Relaxed point defects in GeTeIn2 (P-4m2)

Each is one defect in a periodic cell, named by the atoms that it adds and removes. Nearby atoms may have rearranged, and its site needn't be the most stable one. Unless it was free, the lattice is the bulk crystal's, which may come from another functional.

One interstitial Ge atom (Ge13In24Te12, charge +1, atomic moments summing to 0.5 μB), relaxed in r2SCAN+rVV10:
49
Lattice="-4.5113 -9.0226 -6.3249 4.5113 -9.0226 6.3249 -9.0226 4.5113 6.3249" pbc="T T T"
Ge -4.484 -8.986 -6.277
Ge -4.47 -9.036 -3.384
Te -6.735 -6.816 -3.187
In -6.728 -4.531 -1.359
In -2.235 -4.431 -1.353
In -2.286 -13.533 -1.33
In -6.824 -9.146 -1.325
In -2.186 -8.95 -1.3
Ge -4.482 -4.534 -0.053
Ge -4.518 -9.067 -0.042
Ge -8.958 -4.488 0
In 0.101 -15.61 1.247
In -4.508 -11.321 1.302
In 0.011 -11.24 1.33
In -4.489 -6.782 1.252
In 0.026 -6.757 1.345
In -8.983 -6.744 1.294
In -0.061 -2.385 1.261
In -4.555 -2.322 1.302
In -8.942 -2.221 1.291
Te -2.253 -11.298 3.143
Te -2.251 -6.811 3.128
Te -11.267 -6.744 3.143
Te -6.722 -6.743 3.124
Te -11.156 -2.12 3.145
Te -6.748 -11.277 3.169
Te 2.272 -6.772 3.197
Te -2.361 -2.442 3.166
Te -6.749 -2.257 3.171
In -6.71 -13.501 5.044
In -6.693 -8.986 4.956
In -2.231 -9.037 4.969
In -2.278 -4.624 5.027
In -6.725 -4.515 4.985
In -6.72 0.016 4.957
In 2.234 -9.01 5.065
Ge -8.99 -8.899 6.204
Ge -8.989 -0.064 6.239
Ge -4.465 -9 6.308
Ge -0.009 -4.555 6.331
Ge -8.962 -4.483 6.335
Ge -0.024 -9.07 6.359
Ge -4.51 -4.531 6.361
Ge -4.531 -0.011 6.368
In 0 -6.807 7.643
In -4.498 -6.775 7.663
In -4.506 -2.276 7.663
Te -6.752 -6.704 9.502
Te -2.246 -6.725 9.517

One interstitial Ge atom (Ge13In24Te12, charge -1, atomic moments summing to 0.5 μB), loosely relaxed in r2SCAN+rVV10:
49
Lattice="-4.5113 -9.0226 -6.3249 4.5113 -9.0226 6.3249 -9.0226 4.5113 6.3249" pbc="T T T"
Te -6.724 -6.796 -3.173
In -2.211 -4.411 -1.6
In -2.393 -13.448 -1.38
In -6.724 -4.533 -1.359
In -6.804 -9.04 -1.35
In -2.347 -9.432 -1.15
Ge -8.996 -4.616 -0.08
Ge -4.407 -4.519 -0.135
Ge -0.072 -4.534 -0.08
Ge -0.222 -13.612 0.007
Ge -0.075 0.01 0.029
Ge -0.025 -9.22 0.103
Ge -4.607 -9.073 0.067
In -0.086 -6.829 1.198
In -4.444 -6.741 1.244
In -4.369 -2.265 1.209
In -0.022 -2.297 1.227
In -8.957 -6.827 1.307
In -8.867 -2.457 1.344
In 0.157 -15.841 1.376
In 0.011 -11.425 1.439
In -4.617 -11.306 1.41
Te -11.308 -6.814 3.047
Te -6.709 -6.804 3.148
Te 2.175 -6.637 3.095
Te -6.531 -2.308 3.129
Te -2.199 -2.278 3.148
Te -6.857 -11.299 3.249
Te -2.328 -11.242 3.224
Te 2.239 -10.917 3.231
Te -2.269 -6.783 3.162
Te -10.16 -2.759 3.908
In 2.188 -8.737 5.031
In -6.829 -4.566 5.006
In -2.295 -4.524 4.994
In -6.792 -0.065 5.002
In -6.827 -13.563 5.066
In -6.94 -9.011 5.083
In -2.426 -8.988 5.123
Ge -0.069 -8.972 6.33
Ge -4.548 -4.553 6.306
Ge -4.528 -0.055 6.318
Ge -0.073 -4.505 6.367
Ge -4.733 -9.086 6.551
In -4.534 -2.303 7.641
In -0.017 -6.759 7.695
In -4.56 -6.74 7.728
Ge -6.792 -9.971 8.56
Te -2.282 -6.787 9.54

One interstitial In atom (Ge12In25Te12, charge +3), relaxed in r2SCAN+rVV10:
49
Lattice="-4.5113 -9.0226 -6.3249 4.5113 -9.0226 6.3249 -9.0226 4.5113 6.3249" pbc="T T T"
Ge -4.53 -9.06 -6.123
In -4.449 -9.064 -3.172
Te -6.846 -6.709 -3.177
In -6.78 -4.401 -1.414
In -2.256 -13.56 -1.329
In -7.005 -9.006 -1.271
In -2.276 -4.477 -1.345
In -1.946 -9.014 -1.196
Ge -4.477 -9.025 -0.239
Ge -4.538 -4.434 -0.083
Ge -8.96 -4.478 -0.001
Ge -9.142 -9.036 0.203
In -4.518 -6.729 1.107
In -4.53 -11.325 1.151
In 0.006 -2.542 1.161
In -0.035 -15.571 1.262
In -8.944 -6.695 1.331
In -8.951 -2.237 1.301
In -4.549 -2.236 1.288
In 0.079 -11.331 1.432
In 0.088 -6.831 1.39
Te -2.288 -6.799 3.025
Te -6.701 -11.321 3.146
Te -2.305 -11.201 3.056
Te -11.244 -6.775 3.15
Te -6.669 -6.822 3.094
Te -2.271 -2.282 3.117
Te -6.734 -2.274 3.171
Te -11.231 -2.234 3.153
Te 2.319 -11.193 3.26
In -6.652 -9.062 4.929
In -2.296 -8.98 4.932
In -6.64 -4.563 4.91
In -2.237 -4.588 4.915
In -6.688 -0.003 4.935
In -6.747 -13.49 5.13
In 2.166 -8.967 5.169
Ge -8.95 -8.89 6.17
Ge -8.986 -0.235 6.152
Ge -0.008 -4.581 6.254
Ge -4.44 -4.536 6.285
Ge -4.487 -9.004 6.358
Ge -0.122 -8.977 6.38
Ge -8.752 -4.584 6.441
In -4.523 -6.749 7.65
In -0.14 -6.735 7.701
In -4.461 -2.351 7.681
Te -6.682 -2.291 9.55
Te -2.333 -6.696 9.579

In in place of one Te atom (Ge12In25Te11, charge -1, atomic moments summing to 1.1 μB), relaxed in r2SCAN+rVV10:
48
Lattice="-4.5113 -9.0226 -6.3249 4.5113 -9.0226 6.3249 -9.0226 4.5113 6.3249" pbc="T T T"
Te -6.867 -6.77 -3.169
In -2.261 -6.771 -3.161
In -2.255 -8.999 -1.415
In -2.242 -4.545 -1.416
In -2.255 -13.55 -1.333
In -6.755 -9.019 -1.327
In -6.767 -4.505 -1.31
Ge -0.032 -17.968 0.018
Ge -0.027 -13.616 0.01
Ge -9.007 -9.017 0
Ge -4.484 -9.033 -0.023
Ge -0.041 -9.043 -0.022
Ge -4.479 -4.501 -0.034
Ge -0.026 -4.482 -0.027
Ge -8.999 -4.437 0.041
In -4.526 -11.289 1.307
In -0.016 -11.328 1.269
In -4.514 -6.764 1.285
In -0.007 -6.76 1.263
In -8.991 -6.739 1.292
In -4.472 -2.246 1.299
In 0.034 -2.211 1.274
In 0.036 -15.792 1.525
In -9.054 -2.24 1.514
Te -2.263 -11.283 3.145
Te 2.232 -11.275 3.132
Te -11.256 -6.779 3.135
Te -2.254 -6.755 3.141
Te -2.214 -2.247 3.143
Te -6.762 -11.278 3.179
Te -6.747 -6.784 3.179
Te -6.678 -2.257 3.172
In -2.263 -9.022 4.979
In 2.257 -9.017 4.985
In -6.777 -4.512 5.019
In -2.263 -4.503 4.98
In -6.766 -0.006 5.025
In -6.77 -13.515 5.068
In -6.758 -9.033 5.059
Ge -0.005 -9.014 6.305
Ge -4.507 -4.506 6.326
Ge -0.01 -4.518 6.307
Ge -4.48 -9.074 6.364
In -4.515 -6.78 7.623
In -0.069 -6.767 7.647
In -4.501 -2.247 7.651
Te -2.295 -6.749 9.527
Te -6.79 -2.257 9.453

In in place of one Te atom (Ge12In25Te11, charge -2, atomic moments summing to 0.6 μB), relaxed in r2SCAN+rVV10:
48
Lattice="-4.5113 -9.0226 -6.3249 4.5113 -9.0226 6.3249 -9.0226 4.5113 6.3249" pbc="T T T"
Te -6.81 -6.807 -3.194
In -2.272 -6.78 -3.161
In -2.269 -13.499 -1.363
In -2.251 -8.879 -1.353
In -2.234 -4.636 -1.36
In -6.738 -9.011 -1.292
In -6.756 -4.541 -1.334
Ge -0.038 -17.983 -0.023
Ge -0.055 -13.612 -0.018
Ge -4.474 -9.061 0.027
Ge -0.033 -9.059 0.029
Ge -9.012 -9.006 0.011
Ge -4.485 -4.48 -0.018
Ge -0.012 -4.459 0.01
Ge -8.977 -4.444 0.018
In 0.01 -11.347 1.283
In -4.53 -6.758 1.276
In 0.041 -6.754 1.263
In -9.014 -6.723 1.308
In -4.527 -2.235 1.326
In 0.028 -2.185 1.302
In -4.552 -11.301 1.353
In 0.108 -15.795 1.457
In -9.15 -2.228 1.466
Te -2.255 -11.293 3.147
Te -2.235 -6.711 3.112
Te -6.792 -11.302 3.211
Te -6.758 -6.762 3.18
Te -11.267 -6.701 3.168
Te -6.746 -2.241 3.172
Te -2.24 -2.23 3.161
In -2.264 -8.988 4.935
In 2.26 -9.07 4.958
In -6.798 -4.494 5.025
In -2.262 -4.495 4.992
In -6.772 0.004 5.024
In -6.755 -13.57 5.063
In -6.776 -9.011 5.055
Ge -4.467 -9.081 6.304
Ge -0.007 -9.031 6.271
Ge -4.518 -4.509 6.324
Ge -0.004 -4.515 6.317
In -4.516 -6.805 7.601
In -0.008 -6.787 7.62
In -4.501 -2.249 7.651
Te -6.761 -6.841 9.471
Te -2.265 -6.768 9.481
Te -6.773 -2.258 9.476

In in place of one Ge atom (Ge11In25Te12, charge -1), relaxed in r2SCAN+rVV10:
48
Lattice="-4.5113 -9.0226 -6.3249 4.5113 -9.0226 6.3249 -9.0226 4.5113 6.3249" pbc="T T T"
In -4.51 -9.014 -6.309
Te -6.813 -6.731 -3.12
Te -2.238 -6.723 -3.127
In -2.248 -9.016 -1.359
In -2.255 -13.557 -1.325
In -6.756 -9.022 -1.332
In -6.703 -4.489 -1.288
In -2.186 -4.491 -1.299
Ge -0.036 -13.493 0.024
Ge -9.007 -9.018 -0.002
Ge -4.491 -9.015 -0.023
Ge -8.969 -4.493 -0.028
Ge -4.445 -4.501 0.01
In -4.499 -11.274 1.283
In -0.035 -11.242 1.283
In -4.499 -6.765 1.307
In -0.018 -6.797 1.29
In -9.011 -6.746 1.295
In -9.038 -2.263 1.318
In -4.509 -2.238 1.309
In -0.017 -15.704 1.381
In 0.012 -2.324 1.382
Te 2.203 -11.318 3.119
Te -6.731 -11.243 3.13
Te 2.218 -6.757 3.12
Te -2.265 -11.273 3.159
Te -11.23 -6.797 3.19
Te -6.757 -6.764 3.157
Te -2.259 -6.777 3.168
Te -6.767 -2.256 3.16
Te -2.286 -2.294 3.207
In -6.693 -13.54 4.943
In 2.2 -9.047 4.928
In -6.82 -9.018 5.013
In -2.326 -9.031 5.015
In -6.753 -4.51 4.996
In -2.273 -4.531 5.03
In -6.755 -0.005 5.009
Ge -4.568 -9.026 6.333
Ge -0.043 -9.042 6.259
Ge -9.024 -4.506 6.286
Ge 0 -4.525 6.32
Ge -4.52 -4.522 6.356
Ge -8.984 -0.032 6.364
In 0.006 -6.806 7.601
In -4.511 -2.247 7.646
In -4.53 -6.781 7.66
Te -2.227 -6.808 9.448

Te in place of one Ge atom (Ge23In48Te25, charge +2), relaxed in r2SCAN+rVV10:
96
Lattice="9.0226 0 -12.6499 4.5113 13.534 -6.3249 9.0226 4.5113 12.6499" pbc="T T T"
In 11.286 9.019 -13.96
In 11.293 13.539 -13.919
In 15.778 13.535 -13.918
Ge 13.534 9.03 -12.649
Ge 13.534 13.531 -12.606
In 9.026 6.79 -11.335
In 13.53 6.788 -11.319
In 9.04 11.279 -11.341
In 13.529 11.27 -11.309
In 18.016 15.785 -11.349
In 9.022 2.54 -11.186
Te 11.286 2.248 -9.467
Te 11.266 6.761 -9.493
Te 11.264 11.284 -9.476
Te 15.785 11.278 -9.481
In 7.059 13.536 -7.8
In 6.823 9.008 -7.665
In 11.297 9.02 -7.654
In 15.774 13.535 -7.655
In 6.772 4.525 -7.63
In 11.277 4.529 -7.627
In 15.787 9.025 -7.644
In 11.302 13.535 -7.641
Ge 9.022 4.502 -6.319
Ge 13.538 4.507 -6.327
Ge 9.05 8.994 -6.328
Ge 13.539 9.022 -6.324
Ge 13.542 13.53 -6.31
Ge 18.024 13.503 -6.331
Ge 9.102 13.531 -6.207
In 4.524 2.256 -5.014
In 9.015 2.264 -4.982
In 4.513 6.745 -5.01
In 9.018 6.752 -4.994
In 13.505 6.767 -5.022
In 9.03 11.224 -4.987
In 13.523 11.275 -5.006
In 18.04 11.261 -4.999
In 18.027 15.732 -4.992
In 13.523 15.791 -5.005
In 4.509 10.988 -4.86
Te 6.75 2.255 -3.151
Te 11.278 2.266 -3.152
Te 6.753 6.78 -3.169
Te 11.274 6.765 -3.155
Te 15.791 6.787 -3.184
Te 11.275 11.277 -3.153
Te 15.781 11.284 -3.168
Te 15.778 15.791 -3.161
Te 20.285 15.812 -3.151
Te 6.772 11.293 -3.145
In 15.5 4.513 -1.478
In 2.316 4.533 -1.342
In 6.782 4.52 -1.332
In 11.252 4.515 -1.319
In 6.768 9.009 -1.302
In 11.266 9.019 -1.322
In 15.744 9.038 -1.337
In 11.281 13.533 -1.318
In 15.788 13.536 -1.325
Ge 18.052 9.099 -0.121
Ge 4.538 4.54 -0.001
Ge 9.014 4.512 0.013
Ge 9.024 9.017 0.002
Ge 13.518 9.034 -0.001
Ge 9.032 13.518 0.001
Ge 13.539 13.518 -0.005
Ge 18.044 13.543 -0.018
Ge 13.455 4.505 0.111
In 4.519 2.311 1.334
In 9.005 6.77 1.321
In 13.519 6.811 1.337
In 9.007 11.269 1.321
In 13.532 11.282 1.329
In 13.53 15.796 1.267
Te 11.282 15.776 3.137
Te 15.773 15.778 3.14
Te 6.762 2.258 3.171
Te 6.757 6.776 3.166
Te 11.267 6.776 3.161
Te 15.776 6.761 3.179
Te 11.269 11.275 3.154
Te 15.795 11.268 3.15
In 6.758 4.52 4.995
In 11.284 4.518 4.99
In 11.274 9.023 5
In 11.227 13.521 4.983
Ge 13.535 13.45 6.2
Ge 9.022 4.507 6.288
Ge 13.525 4.51 6.322
Ge 9.022 9.022 6.315
Ge 13.528 9.01 6.309
Te 13.534 18.042 6.319
In 9.014 6.756 7.595
Te 11.258 6.786 9.47
Te 11.282 11.297 9.472

Ge in place of one Te atom (Ge25In48Te23, charge -2), relaxed in r2SCAN+rVV10:
96
Lattice="9.0226 0 -12.6499 4.5113 13.534 -6.3249 9.0226 4.5113 12.6499" pbc="T T T"
Te 11.275 6.765 -15.797
Te 11.287 11.291 -15.808
In 15.785 13.755 -14.189
In 11.281 9.031 -13.961
In 11.321 13.55 -13.935
Ge 9.036 13.529 -12.652
Ge 13.623 13.516 -12.692
Ge 9.018 0.082 -12.61
Ge 9.014 4.422 -12.606
Ge 9.019 9.006 -12.643
Ge 13.54 9.009 -12.639
In 9.033 6.725 -11.356
In 13.511 6.723 -11.364
In 13.532 11.29 -11.35
In 18.037 15.788 -11.382
In 9.015 11.274 -11.328
In 9.235 2.253 -11.116
Te 6.774 2.256 -9.48
Ge 11.277 2.253 -9.496
Te 6.773 6.762 -9.48
Te 11.274 6.755 -9.493
Te 11.271 11.287 -9.487
Te 15.783 11.279 -9.478
In 11.282 4.293 -7.87
In 11.277 9.007 -7.666
In 6.814 4.495 -7.614
In 6.775 9.025 -7.641
In 15.787 9.018 -7.635
In 6.773 13.535 -7.591
In 11.258 13.549 -7.636
In 15.79 13.548 -7.643
Ge 9.118 4.517 -6.373
Ge 13.445 4.512 -6.371
Ge 4.532 4.508 -6.326
Ge 4.513 9.036 -6.321
Ge 9.034 9.034 -6.321
Ge 13.525 9.015 -6.321
Ge 13.529 13.536 -6.329
Ge 18.05 13.532 -6.324
Ge 9.037 13.62 -6.285
In 9.022 2.254 -5.063
In 4.504 2.254 -4.996
In 13.517 6.741 -5.025
In 4.506 6.772 -5.008
In 9.027 6.754 -5.036
In 4.527 11.321 -5.031
In 9.004 11.322 -5.037
In 13.517 11.281 -5.005
In 18.046 11.278 -4.995
In 13.505 15.789 -4.99
In 18.056 15.795 -4.998
Te 6.778 2.261 -3.175
Te 11.273 2.262 -3.169
Te 6.768 6.77 -3.171
Te 11.269 6.774 -3.155
Te 15.774 6.774 -3.163
Te 6.765 11.293 -3.164
Te 11.263 11.291 -3.156
Te 15.778 11.284 -3.158
Te 15.789 15.801 -3.159
Te 2.254 2.259 -3.145
In 2.256 4.511 -1.264
In 6.749 4.508 -1.314
In 11.281 4.505 -1.314
In 15.817 4.52 -1.305
In 6.758 9.04 -1.337
In 11.274 9.033 -1.309
In 15.809 9.014 -1.295
In 15.784 13.538 -1.308
In 11.232 13.556 -1.288
Ge 4.527 4.422 0.031
Ge 9.018 4.503 -0.003
Ge 13.544 4.514 -0.002
Ge 9.011 9.024 0.002
Ge 13.536 9.016 0.007
Ge 8.93 13.524 -0.046
Ge 13.516 13.526 -0.004
In 9 6.764 1.319
In 13.55 6.764 1.341
In 9.005 11.301 1.301
In 13.539 11.278 1.332
In 13.525 15.786 1.326
In 4.288 2.263 1.525
Te 6.747 2.262 3.166
Te 6.747 6.763 3.169
Te 11.261 6.771 3.166
Te 11.268 11.279 3.167
Te 11.254 15.799 3.155
Te 15.781 15.803 3.172
In 6.725 4.497 5.037
In 11.278 4.516 5.027
In 11.289 9.025 5.021
In 11.286 13.545 5.002
Ge 9.007 4.509 6.326
Ge 9.024 9.013 6.336
In 9.028 6.759 7.665
